Relaxed point defects in CdNaIn3P6S18 (R3)

Each is one defect in a periodic cell, named by the atoms that it adds and removes. Nearby atoms may have rearranged, and its site needn't be the most stable one. Unless it was free, the lattice is the bulk crystal's, which may come from another functional.

In in place of one S atom (Cd2In7Na2P12S35, charge +3), loosely relaxed in r2SCAN+rVV10:
58
Lattice="-5.3336 -9.238 0 -10.6671 0 0 0 -6.1587 -13.3133" pbc="T T T"
In -12.44 -15.312 -13.291
Cd -5.414 -15.32 -13.215
Na -5.609 -9.266 -13.114
P -3.63 -6.274 -12.192
P -9.081 -9.434 -12.108
P -14.345 -12.275 -12.011
S -3.481 -8.284 -11.785
S -7.295 -14.488 -11.609
S -14.191 -14.302 -11.555
S -11.044 -8.797 -11.585
S -5.478 -11.533 -11.51
S -8.978 -11.346 -11.537
S -7.625 -8.201 -11.503
S -5.308 -5.422 -11.509
In -12.421 -10.833 -10.39
S -12.407 -13.042 -8.785
S -14.118 -10.21 -8.513
S -10.465 -3.961 -8.48
S -7.093 -10.257 -8.429
S -12.468 -7.16 -8.408
S -5.149 -7.041 -8.37
S -3.306 -4.166 -8.372
S -10.522 -10.116 -8.274
S -8.641 -7.271 -8.32
P -14.119 -12.228 -7.985
P -8.675 -9.226 -7.808
P -3.445 -6.135 -7.801
Cd -5.174 -3.152 -6.776
In -6.851 -12.213 -6.678
Na -10.533 -6.136 -6.707
In -12.403 -9.06 -6.588
In -6.826 -6.554 -6.527
P -8.684 -3.073 -5.744
P -8.767 -9.284 -5.56
P -3.385 -6.125 -5.56
S -12.355 -11.279 -5.177
S -8.564 -5.019 -5.208
S -15.64 -11.327 -5.115
S -8.71 -11.27 -5.064
S -10.443 -8.335 -4.96
S -3.471 -8.059 -4.998
S -5.147 -5.218 -5.026
S -1.755 -5.083 -4.991
S -7.048 -8.445 -4.906
S -7.33 -10.06 -1.803
S -10.72 -4.093 -1.728
S -7.413 -4.066 -1.653
S -5.38 -0.956 -1.662
S -9.131 -7.227 -1.564
S -3.779 -4.24 -1.639
S -12.603 -7.067 -1.534
S -5.355 -7.066 -1.544
S -9.033 -1.123 -1.503
P -9.055 -9.175 -1.111
P -3.611 -6.151 -0.954
P -9.092 -3.136 -1.041
In -1.938 -2.955 -0.51
In -7.36 -6.161 -0.019

In in place of one S atom (Cd2In7Na2P12S35, charge -1), loosely relaxed in r2SCAN+rVV10:
58
Lattice="-5.3336 -9.238 0 -10.6671 0 0 0 -6.1587 -13.3133" pbc="T T T"
In -12.425 -15.278 -13.26
In -12.463 -9.689 -13.283
Na -5.221 -9.234 -13.303
P -14.314 -12.298 -12.169
P -8.853 -9.138 -12.232
P -3.617 -6.132 -12.107
S -14.346 -14.362 -11.736
S -5.451 -11.455 -11.721
S -8.856 -11.105 -11.698
S -7.169 -8.175 -11.663
S -10.65 -14.35 -11.572
S -7.291 -14.301 -11.628
S -10.512 -8.223 -11.56
S -3.52 -8.018 -11.498
In -11.667 -11.518 -11.027
S -14.146 -10.387 -8.402
S -7.202 -10.24 -8.364
S -10.554 -4.004 -8.369
S -10.626 -10.131 -8.283
S -8.81 -7.323 -8.325
S -5.229 -7.106 -8.322
S -1.896 -7.138 -8.345
S -7.21 -4.18 -8.334
S -3.455 -4.168 -8.309
P -14.179 -12.313 -7.805
P -8.833 -9.258 -7.75
P -3.563 -6.149 -7.766
In -6.955 -12.207 -6.67
In -12.596 -9.17 -6.662
Cd -5.321 -3.095 -6.68
In -7.051 -6.361 -6.618
Na -10.635 -6.166 -6.606
P -8.85 -3.104 -5.568
P -8.889 -9.248 -5.521
P -3.516 -6.126 -5.532
S -15.823 -11.328 -5.019
S -12.52 -11.282 -5.024
S -8.796 -11.237 -5.007
S -10.63 -8.395 -4.955
S -3.551 -8.061 -4.975
S -5.274 -5.232 -4.984
S -1.889 -5.071 -4.974
S -8.741 -5.033 -4.977
S -7.221 -8.314 -4.907
S -3.675 -4.353 -1.897
S -10.52 -3.95 -1.84
S -5.376 -7.17 -1.712
S -7.209 -3.995 -1.733
S -8.81 -1.047 -1.678
S -8.967 -7.256 -1.63
S -12.582 -7.115 -1.59
S -2.015 -1.083 -1.598
S -5.309 -0.873 -1.628
P -8.901 -3.035 -1.171
P -3.656 -6.2 -1.113
P -8.943 -9.189 -1.034
In -7.233 -6.091 -0.122
Cd -0.125 -0.072 -0.055

In in place of one S atom (Cd2In7Na2P12S35, charge -3), relaxed in r2SCAN+rVV10:
58
Lattice="-5.3336 -9.238 0 -10.6671 0 0 0 -6.1587 -13.3133" pbc="T T T"
In -12.248 -15.244 -13.296
In -6.932 -12.156 -13.156
In -12.306 -9.493 -13.212
P -8.907 -9.246 -12.258
P -14.167 -12.279 -12.165
P -3.477 -6.317 -12.118
S -14.107 -14.322 -11.743
S -12.267 -11.552 -11.74
S -9.12 -11.128 -11.689
S -7.22 -8.258 -11.691
S -3.476 -8.331 -11.691
S -10.562 -8.182 -11.71
S -5.126 -5.365 -11.495
S -1.801 -5.374 -11.504
In -5.756 -11.011 -10.502
S -10.35 -4.067 -8.745
S -14.164 -10.378 -8.375
S -3.524 -4.317 -8.382
S -7.118 -4.108 -8.359
S -10.743 -10.077 -8.338
S -9.09 -7.185 -8.305
S -5.382 -7.227 -8.319
S -2.061 -7.246 -8.332
S -7.338 -10.016 -8.232
P -14.166 -12.334 -7.879
P -3.717 -6.227 -7.755
P -9.035 -9.142 -7.744
Cd -10.503 -12.329 -6.8
In -7.204 -6.301 -6.723
Na -10.944 -5.928 -6.695
In -12.666 -9.187 -6.541
In -6.882 -12.192 -6.42
P -8.85 -3.06 -5.581
P -9.104 -9.144 -5.509
P -3.708 -6.282 -5.506
S -12.378 -11.411 -5.15
S -3.904 -8.263 -5.087
S -8.899 -5.021 -5.08
S -10.808 -8.176 -4.967
S -5.433 -5.284 -5.042
S -9.033 -11.073 -4.908
S -7.425 -8.198 -4.933
S -2.138 -5.375 -4.752
S -15.528 -11.158 -4.721
S -5.081 -7.1 -1.859
S -7.31 -4.019 -1.909
S -10.606 -3.887 -1.754
S -12.371 -7.143 -1.673
S -5.171 -0.865 -1.659
S -3.384 -4.255 -1.65
S -1.871 -1.051 -1.643
S -8.72 -1.027 -1.643
S -8.754 -7.247 -1.459
P -8.876 -3.024 -1.192
P -3.405 -6.229 -1.109
P -8.799 -9.185 -1.03
Cd -5.309 -9.133 -0.151
Na -5.371 -3.154 -0.173

In in place of one S atom (Cd2In7Na2P12S35, charge +2, atomic moments summing to 0.7 μB), loosely relaxed in r2SCAN+rVV10:
58
Lattice="-5.3336 -9.238 0 -10.6671 0 0 0 -6.1587 -13.3133" pbc="T T T"
Na -5.564 -9.285 -13.156
Cd -0.126 -6.116 -13.215
P -9.102 -9.299 -12.192
P -3.691 -6.243 -12.206
P -14.417 -12.33 -12.031
S -10.954 -8.493 -11.697
S -3.508 -8.223 -11.743
S -14.264 -14.364 -11.581
S -7.39 -14.405 -11.634
S -5.548 -11.549 -11.551
S -9.109 -11.229 -11.601
S -7.536 -8.212 -11.572
S -5.378 -5.383 -11.536
In -11.999 -11.241 -10.528
S -13.951 -10.34 -8.535
S -7.062 -4.079 -8.511
S -7.073 -10.248 -8.421
S -12.451 -7.145 -8.387
S -10.438 -3.969 -8.417
S -10.51 -10.097 -8.27
S -8.654 -7.285 -8.339
S -5.107 -7.09 -8.339
S -3.311 -4.159 -8.337
P -14.057 -12.283 -7.902
P -8.667 -9.233 -7.796
P -3.433 -6.136 -7.78
In -6.831 -12.197 -6.671
Na -10.519 -6.14 -6.658
Cd -5.166 -3.111 -6.71
In -12.446 -9.096 -6.622
In -6.867 -6.434 -6.596
P -8.69 -3.07 -5.664
P -8.751 -9.251 -5.556
P -3.384 -6.117 -5.544
S -15.655 -11.31 -5.075
S -12.366 -11.26 -5.102
S -8.575 -5.013 -5.106
S -8.675 -11.237 -5.042
S -10.462 -8.353 -4.974
S -3.452 -8.053 -4.984
S -5.144 -5.215 -5.004
S -1.761 -5.064 -4.968
S -7.063 -8.352 -4.925
S -2.025 -0.833 -1.8
S -10.741 -4.061 -1.742
S -7.416 -4.067 -1.685
S -5.395 -0.958 -1.686
S -9.153 -7.222 -1.599
S -5.392 -7.093 -1.599
S -3.755 -4.256 -1.611
S -9.024 -1.105 -1.614
S -12.64 -7.091 -1.523
P -9.082 -9.169 -1.124
P -9.088 -3.097 -1.116
P -3.666 -6.189 -0.955
In -1.935 -2.944 -0.424
In -12.488 -9.191 -0.001
In -7.397 -6.149 -0.039

In in place of one S atom (Cd2In7Na2P12S35, charge -2, atomic moments summing to 0.7 μB), loosely relaxed in r2SCAN+rVV10:
58
Lattice="-5.3336 -9.238 0 -10.6671 0 0 0 -6.1587 -13.3133" pbc="T T T"
Na -5.241 -9.244 -13.296
In -12.45 -15.272 -13.248
In -12.476 -9.726 -13.238
P -14.333 -12.299 -12.156
P -8.873 -9.138 -12.226
P -3.639 -6.132 -12.101
S -14.371 -14.363 -11.725
S -5.473 -11.461 -11.706
S -8.881 -11.101 -11.698
S -7.185 -8.176 -11.662
S -10.668 -14.353 -11.569
S -7.316 -14.292 -11.626
S -10.528 -8.221 -11.549
S -3.54 -8.018 -11.499
In -11.712 -11.524 -10.902
S -14.127 -10.531 -8.583
S -7.097 -10.211 -8.364
S -1.901 -6.988 -8.428
S -7.187 -4.249 -8.352
S -10.547 -4.145 -8.38
S -10.527 -10.117 -8.321
S -8.76 -7.322 -8.312
S -5.201 -7.093 -8.295
S -3.515 -4.096 -8.306
P -14.178 -12.39 -7.876
P -8.761 -9.264 -7.75
P -3.552 -6.086 -7.761
Cd -10.672 -12.232 -6.678
In -6.921 -12.232 -6.741
In -12.687 -9.133 -6.676
In -7.021 -6.361 -6.586
Na -10.663 -6.274 -6.589
P -8.837 -3.143 -5.625
P -8.805 -9.249 -5.51
P -3.528 -6.068 -5.51
S -15.795 -11.336 -5.084
S -12.536 -11.355 -5.004
S -8.711 -11.244 -5.031
S -8.782 -5.08 -5.02
S -5.279 -5.125 -5.006
S -1.872 -5.03 -4.991
S -10.505 -8.421 -4.89
S -7.087 -8.351 -4.94
S -3.6 -7.938 -4.851
S -3.694 -4.358 -1.888
S -10.546 -3.937 -1.834
S -5.398 -7.169 -1.694
S -7.233 -3.993 -1.726
S -8.834 -1.043 -1.667
S -8.983 -7.253 -1.625
S -12.598 -7.11 -1.574
S -2.037 -1.075 -1.591
S -5.334 -0.872 -1.609
P -8.924 -3.031 -1.166
P -3.676 -6.199 -1.099
P -8.964 -9.186 -1.028
In -7.253 -6.085 -0.113
Cd -0.154 -0.074 -0.037

P in place of one Na atom (Cd2In6NaP13S36, charge +2), loosely relaxed in r2SCAN+rVV10:
58
Lattice="-5.3336 -9.238 0 -10.6671 0 0 0 -6.1587 -13.3133" pbc="T T T"
In -12.298 -15.27 -13.312
In -12.406 -9.417 -13.308
Na -5.336 -9.244 -13.254
P -14.242 -12.324 -12.198
P -8.872 -9.216 -12.196
P -3.533 -6.19 -12.199
S -7.201 -14.371 -11.658
S -14.152 -14.312 -11.673
S -10.625 -8.308 -11.653
S -10.514 -14.444 -11.606
S -5.315 -11.479 -11.599
S -12.556 -11.398 -11.616
S -8.925 -11.154 -11.648
S -7.263 -8.15 -11.596
S -3.402 -8.132 -11.619
S -14.296 -10.449 -8.362
S -7.277 -10.137 -8.417
S -5.108 -7.119 -8.382
S -10.714 -10.139 -8.329
S -8.965 -7.238 -8.28
S -12.428 -7.088 -8.26
S -7.21 -4.172 -8.338
S -3.41 -4.124 -8.296
S -10.604 -4.137 -8.217
P -14.188 -12.359 -7.758
P -8.954 -9.242 -7.789
P -3.509 -6.094 -7.758
Cd -10.665 -12.325 -6.722
In -12.671 -9.278 -6.678
In -6.961 -6.36 -6.686
In -7.001 -12.042 -6.646
P -10.693 -6.145 -6.587
P -8.902 -9.18 -5.574
P -3.485 -6.196 -5.552
P -8.924 -3.119 -5.541
S -10.677 -8.229 -5.06
S -8.91 -5.137 -5.057
S -12.551 -11.392 -4.967
S -8.906 -11.145 -4.986
S -7.207 -8.296 -4.982
S -3.572 -8.116 -4.991
S -5.158 -5.205 -4.952
S -1.737 -5.167 -5.045
S -15.867 -11.334 -4.94
S -8.888 -7.279 -1.671
S -12.564 -7.15 -1.707
S -5.332 -7.055 -1.664
S -3.51 -4.237 -1.702
S -7.258 -4.067 -1.727
S -10.583 -4.007 -1.683
S -8.784 -1.08 -1.659
S -1.895 -1.053 -1.689
S -5.24 -0.914 -1.7
P -8.868 -9.213 -1.121
P -3.551 -6.183 -1.119
P -8.906 -3.059 -1.118
Cd -5.337 -9.242 -0.049
In -7.274 -6.099 -0.005

P in place of one Na atom (Cd2In6NaP13S36, charge -2), loosely relaxed in r2SCAN+rVV10:
58
Lattice="-5.3336 -9.238 0 -10.6671 0 0 0 -6.1587 -13.3133" pbc="T T T"
Na -5.395 -9.272 -13.238
P -3.543 -6.176 -12.258
P -14.257 -12.338 -12.188
P -8.891 -9.206 -12.187
S -10.503 -14.396 -11.689
S -7.209 -14.374 -11.695
S -14.157 -14.323 -11.668
S -10.65 -8.307 -11.65
S -3.469 -8.13 -11.718
S -5.326 -11.502 -11.577
S -12.586 -11.39 -11.608
S -8.904 -11.134 -11.612
S -7.283 -8.138 -11.604
S -2.331 -7.169 -8.843
S -5.592 -6.897 -8.658
S -3.596 -4.066 -8.499
S -7.241 -4.066 -8.283
S -7.052 -10.31 -8.215
S -13.861 -10.124 -8.155
S -10.507 -10.13 -8.173
S -8.786 -7.388 -8.244
P -3.912 -6.035 -8.082
P -14.229 -12.119 -7.819
S -10.911 -4.825 -7.832
P -8.705 -9.298 -7.646
P -11.878 -6.554 -7.181
Cd -5.306 -3.151 -6.67
In -7.155 -6.177 -6.566
In -1.505 -3.087 -6.514
In -12.257 -9.228 -6.363
P -3.203 -6.123 -5.914
P -8.818 -3.068 -5.582
P -8.708 -9.25 -5.412
S -3.475 -8.005 -5.19
S -5.156 -5.296 -5.184
S -12.432 -11.363 -4.887
S -15.75 -11.271 -4.907
S -8.683 -11.246 -4.939
S -7.012 -8.296 -4.946
S -8.816 -4.996 -4.949
S -10.362 -8.359 -4.735
S -2.08 -4.899 -4.705
S -8.874 -7.278 -1.704
S -12.595 -7.15 -1.72
S -5.345 -7.057 -1.672
S -7.28 -4.075 -1.697
S -10.601 -4.017 -1.674
S -8.798 -1.092 -1.656
S -1.893 -1.056 -1.71
S -5.246 -0.937 -1.679
S -3.568 -4.235 -1.641
P -8.868 -9.214 -1.164
P -3.576 -6.187 -1.109
P -8.927 -3.067 -1.107
Cd -5.342 -9.241 -0.062
In -12.313 -9.112 -0.012
In -7.288 -6.106 -0.003
In -12.43 -3.265 -0.005

P in place of one Na atom (Cd2In6NaP13S36, charge +1, atomic moments summing to 0.5 μB), loosely relaxed in r2SCAN+rVV10:
58
Lattice="-5.3336 -9.238 0 -10.6671 0 0 0 -6.1587 -13.3133" pbc="T T T"
In -12.286 -15.289 -13.302
In -12.395 -9.425 -13.307
Na -5.321 -9.257 -13.257
P -14.234 -12.326 -12.205
P -8.857 -9.222 -12.204
P -3.519 -6.191 -12.188
S -7.184 -14.371 -11.655
S -14.143 -14.312 -11.681
S -8.91 -11.158 -11.656
S -10.611 -8.311 -11.666
S -10.501 -14.446 -11.603
S -5.304 -11.472 -11.629
S -12.553 -11.398 -11.617
S -7.244 -8.159 -11.615
S -3.385 -8.133 -11.61
S -7.241 -10.108 -8.452
S -15.877 -13.119 -8.426
S -8.928 -7.271 -8.356
S -5.232 -7.09 -8.356
S -7.202 -4.123 -8.357
S -14.145 -10.295 -8.276
S -10.687 -10.119 -8.312
S -3.427 -4.137 -8.313
S -12.506 -7.064 -8.134
P -14.157 -12.25 -7.794
P -8.925 -9.217 -7.796
P -3.65 -6.07 -7.745
In -6.852 -11.96 -6.766
Cd -10.657 -12.322 -6.739
In -7.187 -6.303 -6.663
P -11.137 -6.102 -6.663
In -12.549 -9.304 -6.501
P -8.89 -9.266 -5.551
P -8.871 -3.128 -5.552
P -3.627 -6.224 -5.529
S -8.749 -11.283 -5.106
S -1.827 -5.217 -5.122
S -7.213 -8.305 -5
S -3.643 -8.135 -4.975
S -8.858 -5.075 -5.006
S -12.502 -11.402 -4.936
S -15.824 -11.342 -4.945
S -10.627 -8.523 -4.86
S -5.261 -5.211 -4.935
S -8.874 -7.297 -1.66
S -12.55 -7.168 -1.692
S -5.319 -7.066 -1.667
S -3.489 -4.251 -1.709
S -7.246 -4.076 -1.713
S -10.576 -4.012 -1.682
S -8.771 -1.088 -1.658
S -1.887 -1.068 -1.676
S -5.225 -0.942 -1.666
P -8.859 -9.229 -1.106
P -3.539 -6.195 -1.123
P -8.896 -3.067 -1.122
Cd -5.325 -9.247 -0.055
In -7.26 -6.106 -0.01

P in place of one Na atom (Cd2In6NaP13S36, charge -1, atomic moments summing to 0.6 μB), loosely relaxed in r2SCAN+rVV10:
58
Lattice="-5.3336 -9.238 0 -10.6671 0 0 0 -6.1587 -13.3133" pbc="T T T"
In -12.373 -15.31 -13.262
In -7.331 -12.292 -13.289
In -12.483 -9.451 -13.279
Na -5.411 -9.293 -13.254
P -8.939 -9.254 -12.205
P -3.601 -6.222 -12.176
P -14.312 -12.356 -12.143
S -10.582 -14.498 -11.56
S -7.269 -14.408 -11.632
S -14.224 -14.342 -11.622
S -5.385 -11.507 -11.563
S -12.628 -11.422 -11.576
S -8.988 -11.183 -11.639
S -10.683 -8.338 -11.649
S -7.308 -8.211 -11.641
S -3.475 -8.167 -11.615
S -8.564 -7.397 -8.532
S -7.036 -10.293 -8.373
S -7.035 -4.084 -8.369
S -10.497 -10.078 -8.337
S -12.596 -7.196 -8.283
S -10.886 -4.479 -8.31
S -3.52 -4.187 -8.305
S -13.726 -10.072 -8.249
S -5.192 -7.167 -8.211
P -14.078 -12.087 -8.115
P -8.699 -9.283 -7.848
P -3.615 -6.098 -7.67
P -11.023 -6.147 -7.206
In -6.894 -12.259 -6.693
Cd -10.644 -12.23 -6.71
In -7.12 -6.186 -6.703
In -12.465 -9.173 -6.326
P -8.828 -3.055 -5.844
P -8.777 -9.218 -5.6
P -3.539 -6.064 -5.427
S -8.887 -4.996 -5.232
S -15.757 -11.28 -5.147
S -8.714 -11.207 -5.071
S -12.508 -11.387 -4.962
S -7.155 -8.226 -4.987
S -5.312 -5.176 -4.954
S -10.491 -8.38 -4.909
S -3.565 -7.994 -4.846
S -1.976 -4.97 -4.822
S -7.348 -4.111 -1.713
S -10.679 -4.002 -1.695
S -1.973 -1.082 -1.66
S -5.315 -0.947 -1.653
S -8.95 -7.31 -1.636
S -12.621 -7.173 -1.622
S -5.392 -7.086 -1.625
S -3.592 -4.273 -1.642
S -8.853 -1.104 -1.644
P -8.944 -9.244 -1.092
P -3.62 -6.214 -1.06
P -8.988 -3.086 -1.124
Cd -0.071 -0.033 -0.027

P in place of one Cd atom (CdIn6Na2P13S36, charge +1), relaxed in r2SCAN+rVV10:
58
Lattice="-5.3336 -9.238 0 -10.6671 0 0 0 -6.1587 -13.3133" pbc="T T T"
In -12.25 -15.272 -13.302
In -7.299 -12.208 -13.294
Na -5.346 -9.247 -13.289
P -14.297 -12.328 -12.199
P -8.872 -9.17 -12.221
P -3.496 -6.226 -12.205
S -10.645 -8.192 -11.753
S -14.267 -14.35 -11.739
S -7.093 -14.432 -11.726
S -3.405 -8.171 -11.657
S -10.431 -14.439 -11.578
S -12.606 -11.441 -11.579
S -5.352 -11.443 -11.628
S -8.983 -11.086 -11.622
S -7.245 -8.136 -11.634
S -7.229 -10.231 -8.357
S -1.924 -7.136 -8.368
S -7.231 -4.129 -8.35
S -14.227 -10.351 -8.314
S -10.665 -10.131 -8.329
S -8.852 -7.316 -8.345
S -5.253 -7.086 -8.329
S -3.452 -4.159 -8.315
S -10.568 -3.996 -8.339
P -14.2 -12.288 -7.773
P -8.884 -9.263 -7.776
P -3.575 -6.137 -7.767
Cd -10.67 -12.32 -6.707
In -6.964 -12.194 -6.65
In -12.604 -9.172 -6.662
In -7.078 -6.337 -6.649
Na -10.67 -6.163 -6.601
P -8.912 -9.244 -5.545
P -3.536 -6.132 -5.536
P -8.863 -3.112 -5.543
S -12.533 -11.289 -4.998
S -8.816 -11.23 -5.013
S -10.649 -8.39 -4.964
S -7.231 -8.316 -4.954
S -3.581 -8.067 -4.979
S -5.292 -5.228 -4.988
S -8.744 -5.057 -4.981
S -1.92 -5.072 -4.953
S -15.843 -11.371 -4.943
S -12.527 -7.156 -1.666
S -3.57 -4.299 -1.713
S -10.609 -4.047 -1.67
S -7.287 -4.007 -1.742
S -5.145 -0.935 -1.708
S -8.873 -7.256 -1.638
S -5.32 -7.191 -1.583
S -8.927 -1.038 -1.609
S -1.766 -0.996 -1.605
P -8.825 -9.187 -1.097
P -3.541 -6.23 -1.099
P -8.956 -3.057 -1.118
P -5.334 -9.242 -0.041
In -12.436 -3.317 -0.005

P in place of one Cd atom (CdIn6Na2P13S36, charge -1), loosely relaxed in r2SCAN+rVV10:
58
Lattice="-5.3336 -9.238 0 -10.6671 0 0 0 -6.1587 -13.3133" pbc="T T T"
In -12.203 -9.545 -13.042
P -14.279 -12.297 -12.453
P -8.811 -9.209 -12.203
P -3.645 -6.226 -12.179
S -14.343 -14.258 -11.857
S -7.163 -14.481 -11.832
S -5.325 -11.424 -11.781
S -8.833 -11.171 -11.696
S -10.559 -14.426 -11.563
S -7.219 -8.11 -11.645
S -3.463 -8.119 -11.551
S -12.619 -11.528 -11.55
S -10.545 -8.392 -11.517
S -14.199 -10.38 -8.319
S -7.222 -10.262 -8.342
S -10.65 -10.172 -8.295
S -8.835 -7.346 -8.32
S -1.921 -7.172 -8.326
S -5.25 -7.115 -8.306
S -7.225 -4.167 -8.339
S -3.438 -4.197 -8.3
S -10.564 -4.01 -8.342
P -14.188 -12.315 -7.778
P -8.874 -9.293 -7.758
P -3.575 -6.169 -7.738
Cd -5.327 -3.115 -6.699
In -6.96 -12.222 -6.635
In -12.597 -9.212 -6.633
In -7.065 -6.352 -6.624
Na -10.668 -6.183 -6.591
P -8.91 -9.268 -5.529
P -3.529 -6.151 -5.506
P -8.853 -3.134 -5.544
S -12.516 -11.326 -4.998
S -8.813 -11.25 -4.993
S -10.646 -8.409 -4.956
S -3.568 -8.084 -4.96
S -5.279 -5.239 -4.96
S -8.742 -5.075 -4.973
S -15.833 -11.394 -4.949
S -7.244 -8.325 -4.927
S -1.914 -5.087 -4.932
S -8.755 -1.11 -1.77
S -12.492 -7.055 -1.735
S -10.501 -3.994 -1.659
S -7.158 -4.037 -1.744
S -5.327 -0.872 -1.714
S -9.087 -7.216 -1.587
S -5.646 -7.514 -1.495
S -3.141 -3.87 -1.542
S -1.992 -1.021 -1.541
P -3.537 -5.932 -1.429
P -9.03 -9.138 -1.081
P -8.837 -3.029 -1.142
P -5.834 -9.136 -0.307
In -12.488 -9 -0.078
In -7.246 -6.044 -0.117
Na -5.26 -3.021 -0.017

P in place of one In atom (Cd2In5Na2P13S36, charge +2), loosely relaxed in r2SCAN+rVV10:
58
Lattice="-5.3336 -9.238 0 -10.6671 0 0 0 -6.1587 -13.3133" pbc="T T T"
P -12.379 -15.343 -13.289
Na -5.295 -9.4 -13.288
In -12.421 -9.447 -13.249
P -14.177 -12.399 -12.164
P -8.873 -9.123 -12.216
P -3.684 -6.249 -12.221
S -13.972 -14.465 -11.773
S -10.836 -14.547 -11.789
S -7.21 -7.945 -11.777
S -7.447 -14.339 -11.618
S -5.294 -11.684 -11.573
S -12.545 -11.411 -11.559
S -10.634 -8.25 -11.641
S -3.501 -8.164 -11.611
S -8.727 -10.995 -11.535
S -1.899 -7.136 -8.361
S -14.21 -10.343 -8.309
S -7.183 -10.202 -8.319
S -10.638 -10.123 -8.313
S -8.825 -7.31 -8.346
S -5.226 -7.07 -8.339
S -7.211 -4.121 -8.34
S -3.434 -4.147 -8.303
S -10.547 -4.001 -8.322
P -14.181 -12.282 -7.766
P -8.861 -9.253 -7.76
P -3.547 -6.128 -7.765
Cd -10.654 -12.307 -6.701
In -12.588 -9.167 -6.65
In -6.946 -12.185 -6.641
In -7.056 -6.335 -6.646
Na -10.653 -6.173 -6.594
P -8.891 -9.233 -5.528
P -3.517 -6.118 -5.534
P -8.842 -3.101 -5.538
S -15.813 -11.329 -4.955
S -12.513 -11.281 -4.991
S -8.806 -11.225 -5.012
S -3.556 -8.05 -4.962
S -5.273 -5.214 -4.995
S -1.891 -5.064 -4.958
S -8.734 -5.046 -4.977
S -10.632 -8.394 -4.934
S -7.209 -8.303 -4.941
S -8.98 -7.261 -1.691
S -3.359 -4.44 -1.736
S -7.264 -4.087 -1.731
S -10.601 -3.791 -1.741
S -2.125 -1.101 -1.702
S -5.334 -7.143 -1.648
S -12.512 -7.44 -1.477
S -8.635 -0.971 -1.54
S -5.535 -0.842 -1.51
P -9.015 -9.175 -1.11
P -3.545 -6.327 -1.057
P -8.861 -3.022 -1.121
In -7.331 -6.119 -0.035
Cd -0.149 -0.03 -0.049

P in place of one In atom (Cd2In5Na2P13S36, charge -2), loosely relaxed in r2SCAN+rVV10:
58
Lattice="-5.3336 -9.238 0 -10.6671 0 0 0 -6.1587 -13.3133" pbc="T T T"
Cd -10.441 -6.217 -13.308
In -7.35 -12.287 -13.237
Na -5.417 -9.194 -13.199
P -6.69 -6.184 -12.859
P -14.339 -12.279 -12.179
P -3.447 -6.182 -12.234
P -8.921 -9.482 -11.951
S -10.378 -14.224 -11.803
S -9.339 -11.529 -11.831
S -7.102 -14.427 -11.668
S -10.724 -8.431 -11.691
S -5.433 -11.405 -11.6
S -12.7 -11.291 -11.563
S -3.423 -8.084 -11.629
S -6.881 -7.66 -11.602
S -14.195 -14.193 -11.539
S -7.285 -10.268 -8.433
S -8.872 -7.326 -8.389
S -5.254 -7.065 -8.395
S -1.929 -7.142 -8.368
S -7.235 -4.119 -8.36
S -10.568 -4.015 -8.352
S -14.254 -10.36 -8.302
S -10.698 -10.152 -8.341
S -3.46 -4.168 -8.334
P -14.211 -12.298 -7.774
P -8.915 -9.275 -7.829
P -3.582 -6.139 -7.78
Cd -10.681 -12.335 -6.708
In -6.966 -12.208 -6.68
In -12.61 -9.182 -6.667
In -7.079 -6.332 -6.707
Na -10.674 -6.168 -6.6
P -8.911 -9.253 -5.593
P -3.542 -6.139 -5.547
P -8.872 -3.121 -5.54
S -8.82 -11.232 -5.05
S -12.544 -11.299 -4.994
S -10.64 -8.404 -4.982
S -7.219 -8.329 -5.039
S -3.582 -8.075 -4.997
S -5.3 -5.244 -5.006
S -8.732 -5.069 -4.995
S -1.939 -5.066 -4.962
S -15.859 -11.398 -4.937
S -12.631 -7.02 -1.769
S -8.797 -7.345 -1.748
S -10.576 -4.101 -1.674
S -1.847 -1.084 -1.694
S -5.361 -7.065 -1.577
S -3.662 -4.153 -1.602
S -7.292 -4.138 -1.587
S -8.732 -1.216 -1.554
S -5.274 -0.863 -1.542
P -8.819 -9.251 -1.138
P -3.566 -6.152 -1.12
P -8.945 -3.134 -0.929
In -12.395 -3.297 -0.076

P in place of one In atom (Cd2In5Na2P13S36, charge +1, atomic moments summing to 0.7 μB), loosely relaxed in r2SCAN+rVV10:
58
Lattice="-5.3336 -9.238 0 -10.6671 0 0 0 -6.1587 -13.3133" pbc="T T T"
P -12.339 -15.29 -13.294
In -12.418 -9.437 -13.268
Na -5.345 -9.345 -13.294
P -8.883 -9.174 -12.207
P -3.648 -6.231 -12.239
P -14.229 -12.379 -12.146
S -10.76 -14.496 -11.792
S -14.031 -14.404 -11.718
S -7.253 -8.066 -11.685
S -7.376 -14.363 -11.645
S -5.331 -11.595 -11.578
S -12.584 -11.39 -11.57
S -8.86 -11.086 -11.589
S -10.648 -8.284 -11.644
S -3.5 -8.15 -11.633
S -1.901 -7.137 -8.354
S -14.202 -10.339 -8.308
S -7.191 -10.211 -8.339
S -10.634 -10.124 -8.312
S -8.819 -7.307 -8.336
S -5.228 -7.064 -8.341
S -7.207 -4.116 -8.333
S -3.429 -4.147 -8.299
S -10.544 -3.988 -8.32
P -14.176 -12.274 -7.762
P -8.854 -9.253 -7.765
P -3.549 -6.126 -7.764
Cd -10.65 -12.309 -6.701
In -6.94 -12.176 -6.641
In -12.577 -9.174 -6.648
In -7.05 -6.323 -6.646
Na -10.654 -6.157 -6.597
P -8.884 -9.234 -5.535
P -3.512 -6.116 -5.533
P -8.836 -3.099 -5.535
S -12.502 -11.285 -4.989
S -8.804 -11.222 -5.012
S -7.202 -8.302 -4.953
S -3.542 -8.047 -4.968
S -5.267 -5.211 -4.99
S -1.893 -5.056 -4.954
S -8.723 -5.046 -4.979
S -15.815 -11.35 -4.947
S -10.621 -8.385 -4.947
S -8.935 -7.28 -1.69
S -3.427 -4.382 -1.699
S -7.295 -4.101 -1.71
S -10.621 -3.945 -1.701
S -2.044 -1.097 -1.689
S -5.326 -7.129 -1.629
S -8.738 -1.06 -1.627
S -5.458 -0.846 -1.56
S -12.504 -7.337 -1.488
P -8.97 -9.201 -1.127
P -8.919 -3.049 -1.119
P -3.551 -6.287 -1.04
In -7.328 -6.114 -0.014
Cd -0.05 -0.047 -0.045
